Relaxed crystal structures

Tm2GeI2 (R-3m), relaxed in r2SCAN+rVV10:
{"group": "R-3m", "cell": {"a": 4.147, "c": 31.296}, "sites": [["Tm", "6c", 0, 0, 0.3816], ["Ge", "3a", 0, 0, 0], ["I", "6c", 0, 0, 0.2219]]}
